Relaxed surfaces of TiScCu2As3 (R3m)

Miller indices refer to the conventional cell with roughly a = 3.8 Å, c = 28.1 Å. A slab's termination, or an adsorbate's site, needn't be the most stable one. Unless it was free, the lattice is the bulk crystal's, which may come from another functional.

A (0001) slab (3 As, 2 Cu, 1 Sc and 1 Ti atoms), relaxed in RPBE with the first 4 atoms held:
7
Lattice="3.924 0 0 -1.962 3.3983 0 0 0 22.6765" pbc="T T F"
Cu 0 0 6.593
As 1.962 1.133 6.932
Sc 0 2.266 8.58
As 0 0 10.219
Ti 1.962 1.133 11.626
Cu 0 0 12.938
As 0 2.266 13.483

A (0001) slab (3 As, 2 Cu, 1 Sc and 1 Ti atoms), relaxed in RPBE with the first 4 atoms held:
7
Lattice="3.924 0 0 -1.962 3.3983 0 0 0 22.6765" pbc="T T F"
As 0 2.266 6.658
Cu 0 0 7.202
Ti 1.962 1.133 8.495
As 0 0 9.958
Sc 0 2.266 11.596
As 1.962 1.133 13.244
Cu 0 0 13.584

A (0001) slab with OH added as an adsorbate (9 As, 6 Cu, 1 H, 1 O, 3 Sc and 3 Ti atoms), relaxed in RPBE with the first 12 atoms held:
23
Lattice="0 6.7966 0 -5.886 3.3983 0 0 0 22.6765" pbc="T T F"
Cu 0 0 6.593
Cu -1.962 3.398 6.593
Cu -3.924 6.797 6.593
As -1.962 1.133 6.932
As -3.924 4.531 6.932
As 0 4.531 6.932
Sc -3.924 2.266 8.58
Sc 0 2.266 8.58
Sc -1.962 5.664 8.58
As 0 0 10.219
As -1.962 3.398 10.219
As -3.924 6.797 10.219
Ti -3.877 4.504 11.59
Ti -0.001 4.585 11.591
Ti -2.007 7.904 11.597
Cu 0 0.019 12.845
Cu -1.947 3.39 12.847
Cu -3.939 6.789 12.849
As -5.882 5.666 13.437
As -3.925 2.268 13.48
As -1.961 5.663 13.48
O -5.82 5.709 15.282
H -0.713 1.828 15.615

A (0001) slab with OH added as an adsorbate (9 As, 6 Cu, 1 H, 1 O, 3 Sc and 3 Ti atoms), relaxed in RPBE with the first 12 atoms held:
23
Lattice="0 6.7966 0 -5.886 3.3983 0 0 0 22.6765" pbc="T T F"
As -3.924 2.266 6.658
As 0 2.266 6.658
As -1.962 5.664 6.658
Cu 0 0 7.202
Cu -1.962 3.398 7.202
Cu -3.924 6.797 7.202
Ti -1.962 1.133 8.495
Ti -3.924 4.531 8.495
Ti 0 4.531 8.495
As 0 0 9.958
As -1.962 3.398 9.958
As -3.924 6.797 9.958
Sc 0 2.247 11.607
Sc -3.951 2.282 11.605
Sc -1.935 5.68 11.605
As -1.884 1.097 13.215
As -4.002 4.496 13.215
As 0 4.606 13.19
Cu -1.97 3.406 13.492
Cu -3.916 6.804 13.492
Cu 0 0.018 14.271
O 0 6.61 16.109
H 0 0.674 16.563
